Relaxed structures from a DFT study of Si on Ga's site at the Ga core of the 30° Shockley partial in GaAs (F-43m)

They can include metastable forms and reference structures, such as a clean host or a free molecule. Learned potentials proposed many of the starting structures, and made any amorphous part.

The defect in the perfect supercell (As288Ga287Si, charge -1), relaxed in r2SCAN:
576
Lattice="20.8284 -19.6372 0 20.8284 19.6372 0 0 0 16.0337" pbc="T T T"
As 20.832 -17.18 -0.001
Ga 23.146 -16.361 0.001
As 23.147 -13.908 -0.001
Ga 18.516 -13.091 -0.001
Ga 25.461 -13.09 0
As 11.573 -10.637 -0.001
Ga 13.887 -9.818 0
Ga 20.83 -9.818 -0.001
Ga 27.775 -9.818 0.001
As 13.887 -7.365 -0.001
Ga 9.258 -6.545 0.001
Ga 16.201 -6.546 0
Ga 23.144 -6.544 -0.002
Ga 30.099 -6.528 0.017
As 9.258 -4.092 0
As 16.201 -4.092 -0.001
As 37.038 -4.082 0.006
Ga 4.631 -3.271 0.002
Ga 11.572 -3.274 0.001
Ga 18.514 -3.272 0.001
Ga 25.453 -3.267 -0.001
Ga 32.389 -3.288 0.016
As 4.63 -0.817 0
As 11.572 -0.82 0.001
As 18.514 -0.818 0
As 39.347 -0.814 0
Ga 0.005 0.005 0.001
Ga 6.944 0 0.002
Ga 13.886 -0.003 0.002
Ga 20.827 0.001 0
Ga 27.766 0.005 -0.002
Ga 34.716 0 0
As 6.944 2.454 0
As 13.886 2.452 0.001
As 20.829 2.456 0
Ga 9.257 3.269 0.002
Ga 16.199 3.27 0.004
Ga 23.142 3.275 0
Ga 37.03 3.273 -0.001
As 9.256 5.725 0
As 16.201 5.726 0.003
As 23.143 5.729 0
Ga 11.57 6.53 0.003
Ga 18.515 6.543 0.002
Ga 25.457 6.548 0.001
Ga 32.401 6.547 -0.001
As 11.568 8.99 0.006
As 18.518 8.999 0.002
As 25.458 9.002 0
Ga 20.832 9.82 0.002
Ga 27.773 9.819 0.001
As 20.83 12.274 0.003
As 27.772 12.274 0.001
Ga 23.145 13.094 0.004
As 23.145 15.547 0.001
Ga 18.529 16.373 0.003
Ga 19.674 -16.361 2.004
As 19.674 -13.908 2.002
As 26.615 -13.91 2.004
Ga 15.044 -13.091 2.003
Ga 21.988 -13.09 2.004
As 15.045 -10.637 2.002
As 21.989 -10.636 2.002
As 28.927 -10.639 2.004
Ga 10.415 -9.818 2.004
Ga 17.359 -9.819 2.004
Ga 24.302 -9.817 2.002
As 10.415 -7.364 2.004
As 17.36 -7.365 2.003
As 24.31 -7.363 1.998
As 31.239 -7.369 2.01
Ga 12.729 -6.546 2.005
Ga 19.673 -6.545 2.004
Ga 26.625 -6.543 1.998
Ga 33.533 -6.527 2.009
As 5.787 -4.091 2.005
As 12.73 -4.092 2.004
As 19.672 -4.09 2.004
As 26.613 -4.089 2
As 33.562 -4.083 2.01
Ga 8.101 -3.273 2.006
Ga 15.043 -3.274 2.005
Ga 21.984 -3.271 2.003
Ga 28.92 -3.264 2.009
Ga 35.878 -3.263 2.012
As 1.16 -0.816 2.004
As 8.101 -0.819 2.004
As 15.043 -0.82 2.005
As 21.985 -0.817 2.003
As 28.928 -0.814 2
As 35.874 -0.813 2.004
Ga 3.474 0.002 2.006
Ga 10.414 -0.002 2.006
Ga 17.356 0 2.006
Ga 24.297 0.004 2.004
Ga 31.245 -0.007 1.997
Ga 38.19 0.005 2.006
As 31.247 2.448 1.997
As 3.474 2.455 2.004
As 10.415 2.453 2.005
As 17.357 2.455 2.006
As 24.3 2.457 2.003
As 38.188 2.457 2.002
Ga 5.787 3.272 2.006
Ga 12.728 3.268 2.007
Ga 19.67 3.273 2.006
Ga 26.613 3.277 2.003
Ga 33.558 3.273 2.002
As 12.729 5.724 2.006
As 19.671 5.728 2.006
As 26.615 5.73 2.004
As 33.559 5.727 2.002
Ga 8.1 6.542 2.007
Ga 21.985 6.547 2.005
Ga 28.929 6.547 2.004
Ga 15.038 6.551 2.003
As 15.039 9.014 1.998
As 21.986 9.002 2.005
As 28.93 9.001 2.004
Ga 10.409 9.811 2.012
Ga 17.358 9.819 2.003
Ga 24.3 9.821 2.006
As 17.343 12.274 1.998
As 24.3 12.274 2.006
Ga 19.666 13.096 2.003
Ga 26.615 13.092 2.006
As 19.675 15.549 2.006
Ga 21.991 16.368 2.007
As 20.831 -17.181 4.008
Ga 23.145 -16.363 4.009
As 16.203 -13.908 4.007
As 23.144 -13.909 4.007
Ga 18.516 -13.09 4.008
Ga 25.457 -13.091 4.009
As 11.573 -10.637 4.007
As 18.517 -10.636 4.007
As 25.458 -10.637 4.007
Ga 13.887 -9.819 4.008
Ga 20.831 -9.817 4.008
Ga 27.769 -9.818 4.01
As 13.888 -7.365 4.008
As 20.834 -7.364 4.005
As 27.77 -7.364 4.007
Ga 9.257 -6.545 4.01
Ga 16.201 -6.546 4.008
Ga 23.148 -6.544 4.005
Ga 30.078 -6.539 4.016
As 9.259 -4.091 4.008
As 16.201 -4.092 4.008
As 23.143 -4.09 4.006
As 30.083 -4.087 4.006
As 37.032 -4.088 4.01
Ga 4.631 -3.272 4.01
Ga 11.572 -3.274 4.01
Ga 18.513 -3.272 4.009
Ga 25.454 -3.269 4.007
Ga 32.393 -3.264 4.016
As 4.631 -0.818 4.009
As 11.572 -0.82 4.009
As 18.513 -0.817 4.009
As 25.458 -0.816 4.005
As 32.401 -0.814 4.006
As 39.346 -0.815 4.008
Ga 0.004 0.004 4.01
Ga 6.944 -0.001 4.01
Ga 13.886 -0.002 4.01
Ga 20.826 0.002 4.009
Ga 27.769 0.006 4.007
Ga 34.715 0.006 4.01
As 6.944 2.454 4.009
As 13.887 2.453 4.009
As 20.828 2.456 4.009
As 27.772 2.458 4.005
As 34.716 2.457 4.006
Ga 9.257 3.27 4.01
Ga 16.198 3.276 4.01
Ga 23.14 3.276 4.009
Ga 30.087 3.272 4.004
Ga 37.031 3.276 4.008
As 9.257 5.725 4.009
As 16.198 5.734 4.007
As 23.142 5.73 4.009
As 30.088 5.726 4.005
Ga 11.569 6.541 4.011
Ga 18.513 6.547 4.01
Ga 25.456 6.548 4.009
Ga 32.401 6.547 4.007
As 11.572 8.997 4.011
As 18.513 9.003 4.008
As 25.457 9.002 4.009
Ga 13.881 9.819 4.01
Ga 20.828 9.821 4.01
Ga 27.771 9.82 4.01
As 13.886 12.274 3.997
As 20.823 12.275 4.007
As 27.771 12.274 4.01
Ga 16.199 13.097 4.01
Ga 23.14 13.094 4.01
As 23.145 15.547 4.01
Ga 18.519 16.371 4.011
Ga 19.674 -16.361 6.013
As 19.674 -13.908 6.011
As 26.614 -13.91 6.012
Ga 15.044 -13.089 6.012
Ga 21.987 -13.09 6.013
As 15.045 -10.636 6.011
As 21.987 -10.636 6.011
As 28.927 -10.639 6.011
Ga 10.416 -9.818 6.013
Ga 17.359 -9.818 6.012
Ga 24.299 -9.817 6.012
As 10.416 -7.364 6.012
As 17.361 -7.364 6.011
As 24.3 -7.364 6.011
As 31.243 -7.365 6.01
Ga 12.73 -6.546 6.013
Ga 19.674 -6.545 6.012
Ga 26.61 -6.542 6.011
Ga 33.552 -6.54 6.014
As 5.788 -4.091 6.013
As 12.73 -4.092 6.013
As 19.672 -4.091 6.011
As 26.612 -4.089 6.009
As 33.559 -4.088 6.009
Ga 8.102 -3.273 6.014
Ga 15.043 -3.274 6.013
Ga 21.984 -3.271 6.011
Ga 28.922 -3.265 6.01
Ga 35.872 -3.264 6.012
As 1.159 -0.816 6.013
As 8.102 -0.819 6.013
As 15.044 -0.819 6.013
As 21.986 -0.817 6.011
As 28.928 -0.813 6.009
As 35.874 -0.813 6.011
Ga 3.474 0.001 6.014
Ga 10.415 -0.002 6.014
Ga 17.355 0.004 6.015
Ga 24.297 0.003 6.011
Ga 31.24 0.008 6.011
Ga 38.189 0.006 6.013
As 3.473 2.455 6.012
As 10.415 2.453 6.013
As 17.355 2.46 6.014
As 24.3 2.457 6.01
As 31.244 2.459 6.01
As 38.188 2.458 6.011
Ga 5.786 3.272 6.013
Ga 12.728 3.27 6.014
Ga 19.669 3.275 6.014
Ga 26.613 3.277 6.011
Ga 33.558 3.277 6.011
As 12.729 5.726 6.013
As 19.669 5.731 6.014
As 26.615 5.73 6.011
As 33.559 5.73 6.011
Ga 8.098 6.543 6.013
Ga 15.04 6.548 6.015
Ga 21.984 6.549 6.014
Ga 28.93 6.545 6.012
As 15.041 9.004 6.014
As 21.983 9.004 6.014
As 28.93 9 6.011
Ga 10.409 9.817 6.013
Ga 17.355 9.82 6.014
Ga 24.299 9.821 6.014
As 17.353 12.275 6.014
As 24.296 12.275 6.015
Ga 19.669 13.095 6.015
Ga 26.612 13.092 6.015
As 19.673 15.548 6.013
Ga 21.988 16.367 6.014
As 20.831 -17.181 8.016
Ga 23.145 -16.363 8.018
As 16.202 -13.908 8.015
As 23.144 -13.909 8.016
Ga 18.516 -13.09 8.017
Ga 25.457 -13.091 8.017
As 11.574 -10.636 8.016
As 18.516 -10.636 8.015
As 25.457 -10.637 8.015
Ga 13.887 -9.818 8.017
Ga 20.829 -9.817 8.017
Ga 27.768 -9.818 8.014
As 13.889 -7.364 8.016
As 20.831 -7.364 8.016
As 27.769 -7.364 8.013
Ga 9.258 -6.545 8.018
Ga 16.202 -6.546 8.017
Ga 23.144 -6.544 8.018
Ga 30.076 -6.539 8.006
As 9.259 -4.091 8.017
As 16.202 -4.092 8.016
As 23.142 -4.09 8.014
As 30.083 -4.086 8.011
As 37.031 -4.088 8.013
Ga 4.63 -3.272 8.018
Ga 11.573 -3.274 8.018
Ga 18.514 -3.272 8.017
Ga 25.452 -3.268 8.014
Ga 32.392 -3.262 8.005
As 4.63 -0.818 8.017
As 11.573 -0.819 8.017
As 18.515 -0.818 8.016
As 25.456 -0.815 8.014
As 32.401 -0.812 8.013
As 39.346 -0.815 8.016
Ga 0.004 0.004 8.018
Ga 6.944 -0.001 8.018
Ga 13.886 -0.001 8.018
Ga 20.828 0.002 8.016
Ga 27.768 0.007 8.014
Ga 34.714 0.007 8.014
As 6.943 2.454 8.017
As 13.886 2.454 8.017
As 20.829 2.456 8.015
As 27.772 2.459 8.014
As 34.716 2.458 8.015
Ga 9.257 3.27 8.018
Ga 16.197 3.278 8.021
Ga 23.142 3.276 8.016
Ga 30.086 3.274 8.018
Ga 37.03 3.277 8.016
As 9.256 5.725 8.016
As 16.195 5.737 8.023
As 23.143 5.729 8.016
As 30.088 5.728 8.016
Ga 11.569 6.542 8.017
Ga 18.511 6.548 8.02
Ga 25.457 6.548 8.017
Ga 32.401 6.548 8.017
As 11.571 8.998 8.013
As 18.51 9.004 8.02
As 25.458 9.002 8.016
Ga 13.88 9.821 8.019
Ga 20.826 9.822 8.02
Ga 27.773 9.819 8.017
As 13.883 12.276 8.03
As 20.819 12.276 8.023
As 27.773 12.273 8.016
Ga 16.197 13.098 8.02
Ga 23.137 13.094 8.021
As 23.144 15.547 8.017
Ga 18.518 16.371 8.017
Ga 19.674 -16.361 10.021
As 19.673 -13.909 10.02
As 26.614 -13.91 10.02
Ga 15.045 -13.09 10.021
Ga 21.987 -13.09 10.021
As 15.045 -10.637 10.02
As 21.988 -10.636 10.02
As 28.926 -10.639 10.018
Ga 10.416 -9.818 10.021
Ga 17.359 -9.818 10.021
Ga 24.3 -9.817 10.021
As 10.416 -7.364 10.021
As 17.36 -7.364 10.02
As 24.306 -7.363 10.021
As 31.235 -7.368 10.008
Ga 12.73 -6.546 10.021
Ga 19.673 -6.545 10.021
Ga 26.619 -6.542 10.023
Ga 33.528 -6.523 10.021
As 5.787 -4.091 10.021
As 12.73 -4.092 10.021
As 19.672 -4.091 10.02
As 26.611 -4.089 10.017
As 33.56 -4.08 10.007
Ga 8.101 -3.273 10.022
Ga 15.044 -3.274 10.021
Ga 21.984 -3.271 10.02
Ga 28.918 -3.263 10.01
Ga 35.876 -3.262 10.013
As 1.159 -0.816 10.022
As 8.101 -0.818 10.021
As 15.044 -0.82 10.021
As 21.986 -0.817 10.019
As 28.927 -0.812 10.017
As 35.874 -0.812 10.017
Ga 3.474 0.001 10.023
Ga 10.415 -0.001 10.023
Ga 17.356 0 10.021
Ga 24.297 0.004 10.019
Ga 31.243 -0.003 10.023
Ga 38.19 0.005 10.02
As 3.473 2.455 10.021
As 10.415 2.454 10.022
As 17.357 2.455 10.02
As 24.3 2.457 10.019
As 31.246 2.452 10.021
As 38.188 2.457 10.019
Ga 5.786 3.272 10.022
Ga 12.728 3.27 10.022
Ga 19.671 3.273 10.021
Ga 26.613 3.277 10.02
Ga 33.558 3.275 10.021
As 12.728 5.726 10.02
As 19.671 5.728 10.02
As 26.615 5.73 10.02
As 33.559 5.728 10.02
Ga 8.099 6.542 10.021
Ga 21.985 6.547 10.021
Ga 28.93 6.547 10.021
Ga 15.037 6.555 10.031
As 15.035 9.02 10.033
As 21.986 9.002 10.02
As 28.93 9.001 10.02
Ga 10.408 9.812 10.013
Ga 17.355 9.822 10.027
Ga 24.3 9.821 10.021
As 17.337 12.276 10.033
As 24.3 12.274 10.021
Ga 19.661 13.096 10.031
Ga 26.615 13.092 10.021
As 19.673 15.549 10.02
Ga 21.989 16.367 10.023
As 20.831 -17.18 12.025
Ga 23.145 -16.361 12.026
As 16.202 -13.91 12.024
As 23.145 -13.908 12.024
Ga 18.516 -13.091 12.025
Ga 25.458 -13.09 12.025
As 11.573 -10.637 12.024
As 18.517 -10.637 12.024
As 25.46 -10.635 12.024
Ga 13.887 -9.819 12.025
Ga 20.83 -9.817 12.025
Ga 27.772 -9.818 12.023
As 13.887 -7.365 12.025
As 20.832 -7.363 12.024
As 27.785 -7.364 12.03
Ga 9.258 -6.545 12.026
Ga 16.201 -6.546 12.025
Ga 23.145 -6.544 12.024
Ga 30.091 -6.526 12.001
As 9.258 -4.091 12.025
As 16.201 -4.092 12.025
As 23.143 -4.09 12.023
As 30.075 -4.082 12.018
As 37.036 -4.081 12.017
Ga 4.632 -3.271 12.027
Ga 11.572 -3.274 12.026
Ga 18.514 -3.272 12.025
Ga 25.453 -3.267 12.022
Ga 32.386 -3.282 12.001
As 4.63 -0.818 12.025
As 11.572 -0.82 12.025
As 18.514 -0.818 12.024
As 25.456 -0.815 12.022
As 32.406 -0.829 12.03
As 39.345 -0.813 12.024
Ga 0.004 0.005 12.027
Ga 6.944 0 12.027
Ga 13.886 -0.003 12.026
Ga 20.827 0.001 12.024
Ga 27.767 0.006 12.022
Ga 34.716 0.002 12.023
As 6.944 2.454 12.025
As 13.887 2.452 12.025
As 20.828 2.456 12.024
As 27.772 2.458 12.023
As 34.716 2.454 12.023
Ga 9.256 3.269 12.027
Ga 16.2 3.27 12.026
Ga 23.141 3.275 12.024
Ga 30.086 3.274 12.024
Ga 37.03 3.274 12.025
As 9.256 5.725 12.025
As 16.201 5.726 12.025
As 23.143 5.729 12.024
As 30.087 5.727 12.024
Ga 11.569 6.531 12.027
Ga 18.516 6.543 12.027
Ga 25.457 6.548 12.025
Ga 32.401 6.547 12.025
As 11.566 8.99 12.018
As 18.518 8.999 12.024
As 25.458 9.002 12.024
Ga 20.833 9.82 12.027
Ga 27.772 9.82 12.025
As 20.831 12.274 12.025
As 27.772 12.274 12.025
Ga 23.146 13.094 12.027
As 23.145 15.547 12.025
Ga 18.527 16.374 12.026
Ga 13.87 9.805 12.052
As 13.854 12.296 12.073
Ga 16.209 13.113 12.052
Ga 19.672 -16.364 14.03
As 19.674 -13.91 14.028
As 26.619 -13.905 14.028
Ga 15.044 -13.091 14.029
Ga 21.988 -13.09 14.03
As 15.045 -10.638 14.028
As 21.989 -10.636 14.028
As 28.938 -10.624 14.027
Ga 10.415 -9.818 14.03
Ga 17.358 -9.819 14.029
Ga 24.302 -9.817 14.029
As 10.415 -7.364 14.029
As 17.359 -7.365 14.028
As 24.305 -7.363 14.027
As 31.294 -7.347 14.021
Ga 12.729 -6.546 14.03
Ga 19.672 -6.545 14.029
Ga 26.615 -6.54 14.028
Si 33.551 -6.543 14.035
As 5.787 -4.091 14.03
As 12.73 -4.092 14.029
As 19.672 -4.091 14.028
As 26.611 -4.088 14.026
As 33.56 -4.145 14.021
Ga 8.102 -3.273 14.031
Ga 15.043 -3.274 14.03
Ga 21.984 -3.271 14.028
Ga 28.917 -3.262 14.026
Ga 35.897 -3.283 14.03
As 1.16 -0.815 14.029
As 8.101 -0.819 14.03
As 15.044 -0.82 14.03
As 21.985 -0.817 14.028
As 28.927 -0.812 14.026
As 35.864 -0.829 14.027
Ga 3.475 0.003 14.031
Ga 10.415 -0.003 14.031
Ga 17.357 0 14.031
Ga 24.297 0.004 14.028
Ga 31.24 0.001 14.027
Ga 38.185 -0.004 14.031
As 3.475 2.458 14.029
As 10.415 2.452 14.03
As 17.357 2.455 14.031
As 24.299 2.457 14.027
As 31.245 2.453 14.027
As 38.185 2.451 14.027
Ga 5.788 3.276 14.031
Ga 12.729 3.265 14.031
Ga 19.671 3.272 14.03
Ga 26.612 3.276 14.028
Ga 33.558 3.274 14.028
As 12.729 5.721 14.03
As 19.673 5.727 14.03
As 26.614 5.73 14.028
As 33.559 5.727 14.028
Ga 15.043 6.531 14.032
Ga 21.987 6.546 14.031
Ga 28.929 6.547 14.029
Ga 8.105 6.551 14.031
As 15.052 8.99 14.031
As 21.988 9.001 14.03
As 28.93 9.001 14.028
Ga 10.434 9.8 14.03
Ga 17.367 9.812 14.031
Ga 24.302 9.821 14.031
As 17.369 12.268 14.031
As 24.3 12.275 14.031
Ga 19.685 13.098 14.032
Ga 26.615 13.092 14.031
As 19.677 15.549 14.029
Ga 21.992 16.369 14.031
As 16.202 -13.911 16.031
As 18.517 -10.637 16.032
As 25.463 -10.635 16.031
As 20.831 -7.363 16.032
As 27.791 -7.364 16.02
As 23.142 -4.09 16.031
As 30.078 -4.083 16.03
As 25.455 -0.815 16.031
As 32.408 -0.834 16.019
As 27.771 2.458 16.031
As 34.716 2.452 16.03
Ga 30.086 3.274 16.032
As 30.087 5.727 16.032
Ga 13.874 9.8 16.017
As 13.864 12.29 15.988
Ga 16.216 13.111 16.017
